Relaxed point defects in TcGaSi (P4/nmm)

Each is one defect in a periodic cell, named by the atoms that it adds and removes. Nearby atoms may have rearranged, and its site needn't be the most stable one. Unless it was free, the lattice is the bulk crystal's, which may come from another functional.

One Si vacancy (Ga20Si19Tc20, charge -2), loosely relaxed in r2SCAN:
59
Lattice="-9.5023 -3.1674 0 3.1674 -9.5023 0 -3.1674 -6.3349 8.064" pbc="T T T"
Si -3.951 -7.092 0.644
Si -0.819 -7.097 0.645
Si -7.149 -10.29 0.675
Si -3.964 -10.27 0.672
Si -0.802 -10.279 0.667
Si -7.135 -7.126 0.667
Si -7.116 -3.955 0.671
Si -3.95 -3.961 0.654
Si -0.802 -3.957 0.655
Si -0.791 -0.793 0.674
Tc -5.534 -11.87 1.818
Tc -2.371 -11.859 1.834
Tc -8.708 -8.71 1.841
Tc -5.547 -8.703 1.836
Tc -2.373 -8.693 1.838
Tc 0.797 -8.71 1.837
Tc -8.693 -5.532 1.834
Tc -5.538 -5.536 1.837
Tc -2.364 -2.359 1.839
Tc -2.376 -5.516 1.88
Ga -7.07 -13.429 3.344
Ga -3.984 -13.421 3.342
Ga -7.08 -10.354 3.343
Ga -4.008 -10.344 3.345
Ga -0.789 -10.294 3.316
Ga -10.259 -7.113 3.313
Ga -7.124 -7.131 3.315
Ga -3.969 -7.142 3.302
Ga -0.78 -7.146 3.31
Ga -3.978 -3.935 3.309
Ga -5.539 -15.032 4.749
Ga 0.795 -11.868 4.735
Ga -8.697 -8.748 4.74
Ga -2.405 -8.728 4.727
Ga -5.557 -5.537 4.737
Ga -2.382 -5.532 4.736
Ga -8.724 -11.885 4.752
Ga -2.375 -11.866 4.753
Ga -5.554 -8.717 4.762
Ga -5.545 -11.892 5.047
Tc -7.131 -16.648 6.218
Tc -7.196 -13.524 6.182
Tc -3.9 -13.52 6.185
Tc -0.783 -13.471 6.215
Tc -10.314 -10.3 6.205
Tc -7.175 -10.267 6.224
Tc -3.92 -10.256 6.212
Tc -0.811 -10.302 6.223
Tc -7.138 -7.14 6.218
Tc -3.968 -7.126 6.219
Si -8.706 -18.214 7.381
Si -8.724 -15.057 7.376
Si -2.365 -15.062 7.374
Si -5.538 -14.987 7.356
Si -8.66 -11.894 7.368
Si -2.424 -11.891 7.367
Si -5.54 -8.756 7.368
Si -8.717 -8.704 7.375
Si -2.361 -8.706 7.372

One interstitial Tc atom (Ga20Si20Tc21, charge +1, atomic moments summing to 1.8 μB), loosely relaxed in r2SCAN:
61
Lattice="-9.5023 -3.1674 0 3.1674 -9.5023 0 -3.1674 -6.3349 8.064" pbc="T T T"
Si -7.091 -7.117 0.644
Si -3.897 -7.111 0.634
Si -3.924 -3.967 0.63
Si -0.762 -3.927 0.638
Si -7.085 -10.298 0.694
Si -3.93 -10.296 0.668
Si -0.755 -10.294 0.691
Si -0.733 -7.167 0.674
Si -7.092 -3.934 0.664
Si -0.733 -0.767 0.721
Tc -5.478 -11.855 1.837
Tc -2.321 -11.882 1.809
Tc -8.69 -8.67 1.804
Tc -5.486 -8.649 1.794
Tc -8.643 -5.565 1.821
Tc -5.488 -5.534 1.806
Tc -2.324 -5.531 1.791
Tc -2.353 -2.404 1.822
Tc -2.342 -8.702 1.854
Tc 0.835 -8.717 1.915
Ga -3.875 -13.572 3.222
Ga -7.122 -13.948 3.313
Ga -0.78 -10.344 3.269
Ga -3.907 -10.204 3.251
Ga -7.109 -9.814 3.273
Ga -10.267 -7.185 3.312
Ga -7.065 -7.068 3.309
Ga -3.908 -7.098 3.278
Ga -0.789 -7.048 3.271
Ga -3.912 -3.997 3.274
Ga -6.865 -11.87 4.12
Ga -9.074 -11.863 4.732
Ga -2.204 -11.889 4.727
Ga -2.372 -8.648 4.733
Ga -5.458 -15.096 4.791
Tc -4.662 -11.926 4.844
Ga 0.746 -11.941 4.801
Ga -8.73 -8.653 4.799
Ga -5.451 -8.632 4.78
Ga -5.461 -5.575 4.778
Ga -2.373 -5.531 4.767
Tc -7.1 -16.637 6.229
Tc -7.104 -13.476 6.192
Tc -0.759 -13.472 6.247
Tc -10.276 -10.265 6.228
Tc -7.1 -10.307 6.188
Tc -0.775 -10.298 6.225
Tc -7.088 -7.167 6.24
Tc -3.854 -13.7 6.323
Tc -3.872 -10.091 6.274
Tc -3.914 -7.085 6.255
Si -5.469 -11.89 7.31
Si -2.399 -11.895 7.347
Si -8.673 -18.195 7.412
Si -5.513 -15.075 7.412
Si -8.67 -15.038 7.377
Si -8.657 -11.878 7.354
Si -8.648 -8.716 7.387
Si -5.507 -8.698 7.396
Si -2.303 -8.657 7.413
Si -2.285 -15.101 7.47

One interstitial Tc atom (Ga20Si20Tc21, charge +3), loosely relaxed in r2SCAN:
61
Lattice="-9.5023 -3.1674 0 3.1674 -9.5023 0 -3.1674 -6.3349 8.064" pbc="T T T"
Si -7.165 -10.319 0.642
Si -0.804 -7.171 0.649
Si -3.908 -4.03 0.631
Si -0.788 -3.991 0.635
Si -0.865 -0.867 0.589
Si -3.976 -10.32 0.718
Si -0.792 -10.323 0.652
Si -7.13 -7.162 0.668
Si -3.972 -7.175 0.692
Si -7.152 -3.95 0.683
Tc -5.744 -11.98 1.757
Tc -2.207 -11.966 1.784
Tc -8.717 -8.732 1.811
Tc 0.755 -8.742 1.803
Tc -8.723 -5.573 1.803
Tc -5.542 -5.564 1.823
Tc -2.344 -5.574 1.805
Tc -2.34 -2.421 1.794
Tc -5.554 -8.757 1.872
Tc -2.391 -8.745 1.87
Tc -3.984 -11.18 3.2
Ga -7.196 -7.079 3.24
Ga -0.74 -7.101 3.244
Ga -3.988 -13.664 3.265
Ga -7.175 -13.559 3.274
Ga -7.206 -10.369 3.261
Ga -0.708 -10.374 3.261
Ga -10.295 -7.147 3.27
Ga -3.931 -6.785 3.306
Ga -3.901 -3.984 3.31
Ga -3.975 -8.986 3.955
Ga -8.669 -11.927 4.742
Ga -8.791 -8.721 4.74
Ga -6.055 -8.683 4.739
Ga -5.612 -15.087 4.78
Ga -5.69 -11.921 4.828
Ga -2.261 -11.893 4.818
Ga 0.811 -11.931 4.768
Ga -1.906 -8.703 4.757
Ga -5.592 -5.552 4.773
Ga -2.315 -5.543 4.78
Tc -4.002 -7.173 6.129
Tc -7.141 -13.519 6.239
Tc -3.984 -13.48 6.201
Tc -0.812 -13.493 6.194
Tc -3.967 -10.369 6.211
Tc -10.282 -10.309 6.248
Tc -7.169 -10.347 6.23
Tc -0.747 -10.341 6.248
Tc -7.186 -7.13 6.23
Tc -7.146 -16.684 6.267
Si -2.393 -15.085 7.349
Si -5.531 -8.769 7.33
Si -2.393 -8.76 7.347
Si -8.766 -18.289 7.371
Si -8.711 -15.108 7.412
Si -5.557 -15.075 7.413
Si -8.71 -11.915 7.401
Si -5.54 -11.913 7.38
Si -2.372 -11.901 7.383
Si -8.696 -8.745 7.403

One interstitial Tc atom (Ga20Si20Tc21, charge +5, atomic moments summing to 1.9 μB), loosely relaxed in r2SCAN:
61
Lattice="-9.5023 -3.1674 0 3.1674 -9.5023 0 -3.1674 -6.3349 8.064" pbc="T T T"
Si -7.15 -10.276 0.639
Si -7.192 -7.134 0.63
Si -3.993 -10.295 0.661
Si -0.849 -10.294 0.72
Si -4.022 -7.13 0.652
Si -0.831 -7.116 0.676
Si -7.152 -3.96 0.658
Si -4.014 -3.951 0.709
Si -0.867 -3.922 0.696
Si -0.831 -0.789 0.692
Tc -5.548 -11.864 1.849
Tc -2.417 -11.88 1.849
Tc -8.744 -8.704 1.798
Tc -5.59 -8.713 1.801
Tc -2.428 -8.666 1.806
Tc 0.804 -8.657 1.812
Tc -5.601 -5.603 1.79
Tc -2.399 -5.565 1.829
Tc -8.737 -5.543 1.838
Tc -2.406 -2.348 1.895
Ga -4.003 -13.601 3.21
Ga -4.013 -10.153 3.217
Ga -7.111 -13.395 3.265
Ga -7.159 -10.244 3.277
Ga -0.796 -9.734 3.315
Ga -10.284 -7.219 3.263
Ga -7.166 -7.156 3.283
Ga -4.012 -7.197 3.315
Ga -0.803 -7.05 3.323
Ga -4.027 -4.478 3.305
Ga -0.91 -11.853 4.003
Ga -8.284 -15.059 4.741
Ga -5.564 -15.087 4.74
Tc -3.125 -11.893 4.763
Ga -8.658 -11.799 4.8
Ga -5.693 -11.843 4.786
Ga -8.724 -8.707 4.774
Ga -5.638 -8.685 4.785
Ga -2.475 -8.642 4.799
Ga -5.655 -5.626 4.801
Ga -2.361 -5.582 4.793
Tc -0.872 -13.451 6.149
Tc -7.164 -16.671 6.242
Tc -7.157 -13.45 6.233
Tc -10.333 -10.301 6.219
Tc -0.877 -10.312 6.157
Tc -7.183 -7.13 6.249
Tc -4.012 -7.135 6.24
Tc -4.067 -13.546 6.286
Tc -7.157 -10.281 6.251
Tc -4.055 -10.224 6.282
Si -8.769 -15.057 7.344
Si -8.763 -18.227 7.388
Si -5.62 -15.102 7.416
Si -2.405 -15.062 7.406
Si -8.758 -11.891 7.374
Si -5.606 -11.873 7.424
Si -2.402 -11.881 7.357
Si -8.742 -8.734 7.412
Si -5.624 -8.657 7.447
Si -2.407 -8.697 7.403

One interstitial Tc atom (Ga20Si20Tc21, charge +7), loosely relaxed in r2SCAN:
61
Lattice="-9.5023 -3.1674 0 3.1674 -9.5023 0 -3.1674 -6.3349 8.064" pbc="T T T"
Si -7.16 -10.323 0.644
Si -0.81 -10.326 0.649
Si -7.159 -4.048 0.609
Si -3.929 -4.036 0.634
Si -0.783 -3.994 0.615
Si -0.868 -0.877 0.592
Si -3.965 -10.299 0.682
Si -7.14 -7.172 0.668
Si -3.967 -7.188 0.707
Si -0.793 -7.171 0.654
Tc -5.568 -11.974 1.795
Tc -2.406 -11.95 1.82
Tc 0.809 -8.757 1.807
Tc -8.706 -8.727 1.814
Tc -8.745 -5.553 1.791
Tc -2.334 -5.561 1.79
Tc -5.575 -5.548 1.81
Tc -2.393 -2.429 1.785
Tc -5.522 -8.802 1.905
Tc -2.376 -8.785 1.897
Ga -7.216 -10.386 3.249
Ga -0.693 -10.413 3.236
Ga -0.742 -7.094 3.242
Ga -7.17 -13.572 3.262
Ga -4.003 -13.611 3.303
Tc -4.03 -10.96 3.341
Ga -10.293 -7.138 3.261
Ga -7.188 -7.085 3.254
Ga -3.95 -6.595 3.312
Ga -3.914 -3.955 3.299
Ga -3.94 -8.71 4.019
Ga -8.656 -11.947 4.735
Ga -6.066 -8.758 4.74
Ga -1.823 -8.796 4.715
Ga -8.788 -8.711 4.725
Ga -5.607 -15.092 4.772
Ga -5.736 -11.995 4.838
Ga -2.241 -11.962 4.81
Ga 0.817 -11.94 4.775
Ga -5.648 -5.55 4.796
Ga -2.275 -5.528 4.792
Tc -3.977 -10.349 6.111
Tc -7.151 -13.532 6.249
Tc -3.988 -13.499 6.211
Tc -0.797 -13.506 6.21
Tc -7.182 -10.357 6.246
Tc -10.278 -10.332 6.221
Tc -3.982 -7.182 6.153
Tc -7.181 -7.146 6.228
Tc -7.138 -16.675 6.253
Tc -0.752 -10.378 6.253
Si -5.564 -8.772 7.324
Si -2.38 -8.781 7.318
Si -8.699 -15.118 7.418
Si -5.553 -15.078 7.41
Si -2.38 -15.096 7.358
Si -8.714 -11.95 7.389
Si -5.542 -11.922 7.376
Si -2.376 -11.921 7.38
Si -11.897 -8.79 7.353
Si -8.727 -8.752 7.379

One interstitial Tc atom (Ga20Si20Tc21, charge -1), loosely relaxed in r2SCAN:
61
Lattice="-9.5023 -3.1674 0 3.1674 -9.5023 0 -3.1674 -6.3349 8.064" pbc="T T T"
Si -0.724 -10.182 0.544
Si -7.186 -10.221 0.635
Si -0.822 -7.088 0.628
Si -3.922 -3.944 0.606
Si -0.816 -0.745 0.642
Si -3.957 -10.358 0.711
Si -7.138 -7.079 0.695
Si -3.971 -7.096 0.655
Si -7.133 -3.87 0.724
Si -0.797 -3.901 0.652
Tc -2.091 -11.762 1.663
Tc -5.796 -11.787 1.783
Tc -8.735 -8.676 1.821
Tc -5.54 -8.686 1.815
Tc -2.38 -8.677 1.78
Tc 0.732 -8.629 1.786
Tc -5.512 -5.53 1.835
Tc -2.368 -5.507 1.811
Tc -2.31 -2.325 1.784
Tc -8.686 -5.5 1.856
Tc -3.779 -12.616 3.086
Ga -3.892 -7.174 3.233
Ga -0.84 -3.968 3.23
Ga -3.939 -3.854 3.234
Ga -7.205 -13.344 3.263
Ga -7.17 -10.316 3.336
Ga -3.934 -10.172 3.347
Ga -0.768 -10.215 3.252
Ga -7.117 -7.471 3.309
Ga -0.808 -7.122 3.277
Ga -7.156 -5.254 3.936
Ga -5.562 -11.891 4.702
Ga 0.712 -11.826 4.719
Ga -8.788 -8.707 4.75
Ga -5.063 -5.543 4.715
Ga -2.326 -5.506 4.73
Ga -6.043 -15.021 4.77
Ga -8.764 -11.835 4.764
Ga -2.33 -11.785 4.842
Ga -5.484 -8.714 4.754
Ga -2.361 -8.679 4.759
Tc -7.101 -7.087 6.102
Tc -7.157 -16.624 6.244
Tc -7.209 -13.412 6.241
Tc -3.966 -13.404 6.217
Tc -0.772 -13.401 6.22
Tc -10.314 -10.256 6.24
Tc -7.125 -10.284 6.167
Tc -0.814 -10.253 6.239
Tc -3.931 -7.11 6.222
Tc -3.963 -10.223 6.261
Si -5.535 -15.002 7.344
Si -2.389 -14.973 7.32
Si -5.528 -11.85 7.348
Si -5.539 -8.667 7.344
Si -8.639 -8.649 7.337
Si -8.74 -18.177 7.418
Si -8.717 -15.011 7.399
Si -8.723 -11.816 7.405
Si -2.407 -11.832 7.389
Si -2.359 -8.668 7.416

One interstitial Tc atom (Ga20Si20Tc21, charge -3), loosely relaxed in r2SCAN:
61
Lattice="-9.5023 -3.1674 0 3.1674 -9.5023 0 -3.1674 -6.3349 8.064" pbc="T T T"
Si -3.977 -10.219 0.596
Si -7.211 -10.173 0.738
Si -0.718 -10.189 0.722
Si -7.133 -7.116 0.709
Si -3.964 -7.114 0.678
Si -0.805 -7.126 0.673
Si -3.919 -4.028 0.717
Si -0.791 -3.965 0.688
Si -0.818 -0.864 0.696
Si -7.124 -4.139 1.192
Tc -5.548 -8.691 1.845
Tc -2.396 -8.712 1.808
Tc 0.794 -8.689 1.82
Tc -2.349 -5.551 1.836
Tc -2.335 -2.375 1.833
Tc -5.736 -11.87 1.883
Tc -2.18 -11.897 1.874
Tc -8.732 -8.693 1.861
Tc -8.75 -5.597 1.93
Tc -5.467 -5.594 1.935
Ga -3.991 -10.387 3.199
Ga -7.11 -13.47 3.311
Ga -0.768 -10.303 3.297
Ga -0.792 -7.167 3.297
Ga -7.175 -10.241 3.354
Ga -7.15 -7.175 3.384
Ga -10.326 -7.146 3.389
Ga -3.881 -7.117 3.351
Ga -3.881 -3.957 3.373
Ga -3.941 -13.342 3.513
Ga -8.612 -11.97 4.637
Ga -2.507 -8.856 4.626
Ga -5.553 -15.001 4.711
Ga -5.596 -11.813 4.726
Ga -2.345 -11.797 4.712
Ga 0.785 -11.808 4.736
Ga -5.524 -8.723 4.705
Ga -5.501 -5.524 4.7
Ga -8.844 -8.702 4.881
Ga -2.263 -5.54 4.904
Tc -10.312 -10.691 5.813
Tc -7.134 -16.344 6.095
Tc -7.127 -13.378 6.24
Tc -3.96 -13.436 6.211
Tc -0.853 -13.393 6.181
Tc -7.109 -10.3 6.223
Tc -3.979 -10.299 6.241
Tc -3.989 -7.167 6.211
Tc -7.068 -7.057 6.157
Tc -0.82 -10.356 6.272
Si -5.539 -14.993 7.35
Si -2.394 -15.007 7.348
Si -8.711 -14.995 7.38
Si -5.531 -11.881 7.384
Si -2.398 -11.854 7.389
Si -8.729 -11.849 7.38
Si -5.506 -8.729 7.372
Si -2.35 -8.695 7.381
Si -9.244 -18.084 7.495
Tc -10.3 -9.187 7.523
Si -8.19 -8.578 7.486

One interstitial Tc atom (Ga20Si20Tc21, charge +2, atomic moments summing to 0.9 μB), loosely relaxed in r2SCAN:
61
Lattice="-9.5023 -3.1674 0 3.1674 -9.5023 0 -3.1674 -6.3349 8.064" pbc="T T T"
Si -7.162 -10.318 0.645
Si -3.907 -4.034 0.625
Si -0.786 -3.993 0.636
Si -0.865 -0.872 0.588
Si -3.977 -10.317 0.715
Si -0.794 -10.319 0.656
Si -7.136 -7.162 0.666
Si -3.973 -7.168 0.692
Si -0.802 -7.173 0.659
Si -7.15 -3.947 0.694
Tc -5.756 -11.985 1.745
Tc -2.192 -11.967 1.77
Tc -8.718 -8.733 1.817
Tc 0.757 -8.747 1.814
Tc -8.72 -5.572 1.803
Tc -5.545 -5.562 1.821
Tc -2.346 -5.57 1.811
Tc -2.337 -2.424 1.796
Tc -5.559 -8.737 1.862
Tc -2.389 -8.728 1.867
Tc -3.986 -11.145 3.141
Ga -7.197 -7.08 3.239
Ga -0.738 -7.102 3.247
Ga -7.172 -13.561 3.278
Ga -3.988 -13.633 3.309
Ga -7.19 -10.374 3.266
Ga -0.718 -10.383 3.265
Ga -10.291 -7.14 3.277
Ga -3.943 -6.77 3.312
Ga -3.908 -3.983 3.309
Ga -3.975 -8.972 3.946
Ga -8.664 -11.932 4.738
Ga -8.786 -8.723 4.738
Ga -6.051 -8.68 4.744
Ga -5.594 -15.078 4.776
Ga -5.644 -11.938 4.821
Ga -2.306 -11.91 4.812
Ga 0.804 -11.935 4.765
Ga -1.905 -8.706 4.753
Ga -5.608 -5.543 4.772
Ga -2.315 -5.541 4.78
Tc -4 -7.176 6.131
Tc -7.142 -13.521 6.237
Tc -3.984 -13.518 6.236
Tc -0.816 -13.493 6.195
Tc -7.162 -10.36 6.223
Tc -3.967 -10.37 6.201
Tc -10.284 -10.309 6.246
Tc -0.758 -10.344 6.245
Tc -7.185 -7.137 6.236
Tc -7.145 -16.682 6.265
Si -5.533 -8.771 7.33
Si -2.392 -8.759 7.346
Si -8.764 -18.286 7.372
Si -8.713 -15.105 7.409
Si -5.559 -15.077 7.419
Si -2.389 -15.091 7.358
Si -8.713 -11.917 7.397
Si -5.528 -11.922 7.38
Si -2.388 -11.913 7.383
Si -8.69 -8.749 7.402

One interstitial Tc atom (Ga20Si20Tc21, charge +4, atomic moments summing to 2.8 μB), loosely relaxed in r2SCAN:
61
Lattice="-9.5023 -3.1674 0 3.1674 -9.5023 0 -3.1674 -6.3349 8.064" pbc="T T T"
Si -7.154 -10.324 0.644
Si -7.154 -4.031 0.621
Si -3.924 -4.035 0.631
Si -0.785 -3.993 0.638
Si -0.865 -0.881 0.59
Si -3.971 -10.303 0.688
Si -0.808 -10.324 0.654
Si -7.136 -7.173 0.665
Si -3.968 -7.176 0.7
Si -0.796 -7.174 0.669
Tc -5.635 -11.996 1.73
Tc -2.322 -11.972 1.755
Tc 0.801 -8.756 1.817
Tc -8.706 -8.734 1.826
Tc -8.73 -5.563 1.798
Tc -5.566 -5.556 1.813
Tc -2.344 -5.561 1.811
Tc -2.379 -2.423 1.798
Tc -5.534 -8.764 1.888
Tc -2.384 -8.76 1.894
Tc -4.014 -11.01 3.243
Ga -0.732 -10.421 3.248
Ga -7.198 -7.075 3.244
Ga -0.735 -7.099 3.246
Ga -7.15 -13.561 3.272
Ga -3.99 -13.59 3.304
Ga -7.163 -10.407 3.253
Ga -10.29 -7.133 3.278
Ga -3.956 -6.694 3.3
Ga -3.937 -3.965 3.307
Ga -3.967 -8.819 4.041
Ga -8.649 -11.944 4.727
Ga -1.845 -8.762 4.719
Ga -8.788 -8.724 4.722
Ga -6.092 -8.716 4.735
Ga -5.584 -15.07 4.77
Ga -2.311 -11.932 4.831
Ga 0.806 -11.933 4.762
Ga -5.638 -5.54 4.781
Ga -2.304 -5.53 4.772
Ga -5.654 -11.964 4.855
Tc -3.993 -7.175 6.143
Tc -7.138 -16.672 6.244
Tc -7.141 -13.525 6.242
Tc -3.983 -13.519 6.247
Tc -0.809 -13.496 6.202
Tc -7.172 -10.363 6.239
Tc -3.974 -10.355 6.193
Tc -0.755 -10.364 6.249
Tc -10.281 -10.325 6.216
Tc -7.185 -7.138 6.237
Si -11.907 -8.785 7.342
Si -5.553 -8.771 7.328
Si -2.388 -8.773 7.326
Si -8.704 -15.111 7.408
Si -5.557 -15.076 7.417
Si -2.381 -15.095 7.363
Si -8.711 -11.94 7.386
Si -5.531 -11.922 7.391
Si -2.385 -11.918 7.391
Si -8.715 -8.749 7.372

One interstitial Tc atom (Ga20Si20Tc21, charge +6, atomic moments summing to 1 μB), loosely relaxed in r2SCAN:
61
Lattice="-9.5023 -3.1674 0 3.1674 -9.5023 0 -3.1674 -6.3349 8.064" pbc="T T T"
Si -7.153 -10.325 0.645
Si -0.813 -10.332 0.649
Si -7.161 -4.05 0.609
Si -3.923 -4.038 0.632
Si -0.785 -3.996 0.625
Si -0.865 -0.878 0.595
Si -3.969 -10.298 0.686
Si -7.141 -7.172 0.668
Si -3.966 -7.185 0.705
Si -0.794 -7.173 0.658
Tc -5.572 -11.972 1.777
Tc -2.395 -11.958 1.795
Tc 0.808 -8.76 1.811
Tc -8.707 -8.732 1.818
Tc -8.743 -5.56 1.795
Tc -2.339 -5.564 1.799
Tc -5.572 -5.55 1.81
Tc -2.393 -2.426 1.792
Tc -5.528 -8.788 1.895
Tc -2.377 -8.778 1.892
Ga -7.198 -10.394 3.243
Ga -0.707 -10.416 3.236
Ga -0.743 -7.095 3.243
Ga -7.162 -13.567 3.265
Ga -4.003 -13.601 3.28
Tc -4.002 -10.969 3.333
Ga -10.294 -7.141 3.268
Ga -7.188 -7.083 3.252
Ga -3.957 -6.623 3.315
Ga -3.921 -3.96 3.3
Ga -3.951 -8.74 4.029
Ga -8.653 -11.945 4.732
Ga -6.078 -8.753 4.732
Ga -1.828 -8.788 4.707
Ga -8.787 -8.717 4.722
Ga -5.599 -15.089 4.769
Ga -5.712 -11.98 4.844
Ga -2.257 -11.959 4.827
Ga 0.813 -11.936 4.772
Ga -5.647 -5.545 4.792
Ga -2.289 -5.53 4.786
Tc -7.138 -16.674 6.244
Tc -7.147 -13.529 6.246
Tc -3.988 -13.501 6.215
Tc -0.799 -13.501 6.21
Tc -7.178 -10.358 6.248
Tc -3.977 -10.359 6.156
Tc -10.28 -10.333 6.219
Tc -3.986 -7.162 6.151
Tc -7.18 -7.146 6.23
Tc -0.754 -10.373 6.253
Si -11.897 -8.783 7.35
Si -5.549 -8.767 7.324
Si -2.395 -8.775 7.318
Si -8.699 -15.117 7.414
Si -5.554 -15.079 7.409
Si -2.381 -15.094 7.36
Si -8.715 -11.949 7.387
Si -5.537 -11.92 7.383
Si -2.379 -11.917 7.389
Si -8.728 -8.751 7.373

One interstitial Tc atom (Ga20Si20Tc21, charge -2, atomic moments summing to 0.9 μB), loosely relaxed in r2SCAN:
61
Lattice="-9.5023 -3.1674 0 3.1674 -9.5023 0 -3.1674 -6.3349 8.064" pbc="T T T"
Si -3.969 -10.209 0.593
Si -7.199 -10.173 0.737
Si -0.72 -10.18 0.731
Si -7.135 -7.125 0.703
Si -3.961 -7.11 0.674
Si -0.803 -7.12 0.677
Si -3.933 -4.028 0.726
Si -0.798 -3.968 0.694
Si -0.814 -0.861 0.699
Si -7.123 -4.172 1.159
Tc -5.539 -8.69 1.842
Tc -2.388 -8.708 1.809
Tc 0.812 -8.689 1.827
Tc -2.355 -5.547 1.839
Tc -2.353 -2.365 1.844
Tc -5.646 -11.878 1.865
Tc -2.257 -11.886 1.869
Tc -8.731 -8.695 1.862
Tc -8.751 -5.602 1.928
Tc -5.478 -5.601 1.938
Ga -3.997 -10.345 3.222
Ga -7.096 -13.463 3.307
Ga -0.778 -10.3 3.3
Ga -0.792 -7.165 3.298
Ga -7.161 -10.236 3.352
Ga -7.154 -7.182 3.388
Ga -10.33 -7.147 3.389
Ga -3.881 -7.115 3.352
Ga -3.897 -3.956 3.373
Ga -3.941 -13.39 3.503
Ga -8.607 -11.964 4.635
Ga -2.511 -8.852 4.631
Ga -5.558 -15.008 4.713
Ga -5.584 -11.819 4.737
Ga -2.361 -11.8 4.719
Ga 0.782 -11.804 4.729
Ga -5.528 -8.712 4.718
Ga -5.498 -5.533 4.706
Ga -8.847 -8.702 4.884
Ga -2.268 -5.538 4.893
Tc -10.323 -10.696 5.81
Tc -7.137 -16.342 6.093
Tc -7.124 -13.38 6.236
Tc -3.962 -13.435 6.206
Tc -0.857 -13.391 6.181
Tc -7.109 -10.297 6.23
Tc -3.987 -10.297 6.241
Tc -3.987 -7.168 6.22
Tc -7.065 -7.055 6.161
Tc -0.823 -10.359 6.268
Si -5.536 -14.991 7.347
Si -8.707 -14.995 7.375
Si -2.391 -15.005 7.353
Si -8.732 -11.857 7.374
Si -5.533 -11.88 7.388
Si -2.401 -11.856 7.391
Si -5.508 -8.724 7.382
Si -2.354 -8.707 7.378
Si -9.228 -18.081 7.474
Tc -10.285 -9.187 7.509
Si -8.181 -8.569 7.484

One interstitial Ga atom (Ga21Si20Tc20, charge +1), loosely relaxed in r2SCAN:
61
Lattice="-9.5023 -3.1674 0 3.1674 -9.5023 0 -3.1674 -6.3349 8.064" pbc="T T T"
Si -7.165 -10.23 0.726
Si -0.755 -10.231 0.721
Si -3.965 -9.85 0.745
Si -7.155 -7.162 0.691
Si -3.948 -7.089 0.697
Si -0.78 -7.101 0.697
Si -7.148 -4.415 0.72
Si -3.923 -4.03 0.72
Si -0.811 -3.986 0.689
Si -0.837 -0.844 0.716
Tc -5.577 -11.878 1.83
Tc -2.311 -11.876 1.839
Tc 0.8 -8.693 1.844
Tc -2.367 -2.391 1.843
Tc -8.72 -8.696 1.857
Tc -5.58 -8.65 1.89
Tc -2.33 -8.652 1.882
Tc -8.753 -5.589 1.877
Tc -5.508 -5.571 1.884
Tc -2.358 -5.545 1.863
Ga -7.129 -13.46 3.32
Ga -3.951 -13.452 3.294
Ga -7.134 -10.315 3.347
Ga -3.961 -10.316 3.303
Ga -0.783 -10.314 3.322
Ga -3.937 -3.951 3.344
Ga -10.308 -7.14 3.365
Ga -7.158 -7.128 3.378
Ga -3.924 -7.119 3.378
Ga -0.755 -7.119 3.366
Ga -5.562 -15.014 4.725
Ga -8.727 -11.907 4.727
Ga -5.534 -11.907 4.704
Ga -2.394 -11.852 4.707
Ga 0.797 -11.854 4.727
Ga -5.559 -8.73 4.702
Ga -2.374 -8.732 4.716
Ga -5.549 -5.503 4.704
Ga -8.739 -8.706 4.785
Ga -2.346 -5.533 4.781
Tc -7.135 -16.513 6.195
Tc -7.124 -13.464 6.228
Tc -3.956 -13.448 6.214
Tc -0.84 -13.411 6.188
Tc -10.304 -10.428 6.203
Tc -7.092 -10.393 6.19
Tc -3.976 -10.319 6.206
Tc -0.813 -10.314 6.22
Tc -4.009 -7.185 6.181
Tc -7.094 -7.035 6.182
Si -9.184 -18.217 7.327
Si -8.668 -11.933 7.349
Si -2.436 -8.771 7.337
Si -8.188 -8.718 7.322
Si -8.751 -15.002 7.35
Si -5.491 -14.992 7.354
Si -2.4 -15.013 7.376
Si -5.518 -11.901 7.382
Si -2.396 -11.868 7.38
Si -5.512 -8.741 7.363
Ga -10.269 -8.713 7.994

One interstitial Ga atom (Ga21Si20Tc20, charge -3), relaxed in r2SCAN:
61
Lattice="-9.5023 -3.1674 0 3.1674 -9.5023 0 -3.1674 -6.3349 8.064" pbc="T T T"
Ga -7.141 -2.466 0.048
Si -7.175 -10.211 0.725
Si -0.74 -10.239 0.688
Si -7.16 -7.117 0.746
Si -3.902 -7.119 0.692
Si -0.766 -7.095 0.67
Si -3.889 -4.013 0.681
Si -0.837 -3.982 0.667
Si -0.872 -0.83 0.682
Si -3.966 -9.875 0.757
Si -7.128 -4.541 0.84
Tc -2.215 -11.871 1.842
Tc 0.785 -8.672 1.823
Tc -2.313 -5.561 1.836
Tc -2.395 -2.383 1.813
Tc -5.708 -11.865 1.857
Tc -8.722 -8.683 1.863
Tc -5.605 -8.656 1.896
Tc -2.29 -8.667 1.86
Tc -8.929 -5.574 1.882
Tc -5.302 -5.563 1.885
Ga -7.181 -13.456 3.33
Ga -3.939 -13.496 3.281
Ga -3.959 -10.354 3.283
Ga -7.164 -10.3 3.35
Ga -0.764 -10.303 3.313
Ga -7.139 -7.025 3.35
Ga -3.892 -3.932 3.344
Ga -10.343 -7.137 3.373
Ga -3.883 -7.141 3.365
Ga -0.762 -7.12 3.371
Ga -5.578 -15.021 4.703
Ga -8.745 -11.9 4.745
Ga -5.547 -11.915 4.677
Ga -2.379 -11.849 4.684
Ga -2.369 -8.755 4.72
Ga -5.568 -8.724 4.668
Ga -5.488 -5.498 4.685
Ga 0.776 -11.849 4.757
Ga -8.723 -8.685 4.769
Ga -2.365 -5.545 4.786
Tc -7.144 -16.549 6.22
Tc -7.12 -13.478 6.23
Tc -3.949 -13.437 6.206
Tc -0.833 -13.333 6.208
Tc -10.309 -10.425 6.23
Tc -7.104 -10.405 6.174
Tc -3.98 -10.337 6.199
Tc -3.99 -7.253 6.155
Tc -7.085 -7.02 6.181
Tc -0.824 -10.282 6.26
Si -9.2 -18.207 7.301
Si -2.379 -14.996 7.346
Si -8.244 -8.704 7.299
Si -5.526 -8.74 7.341
Si -8.75 -14.985 7.386
Si -5.481 -15.004 7.351
Si -8.638 -11.925 7.382
Si -5.512 -11.91 7.367
Si -2.4 -11.839 7.39
Si -2.457 -8.759 7.373
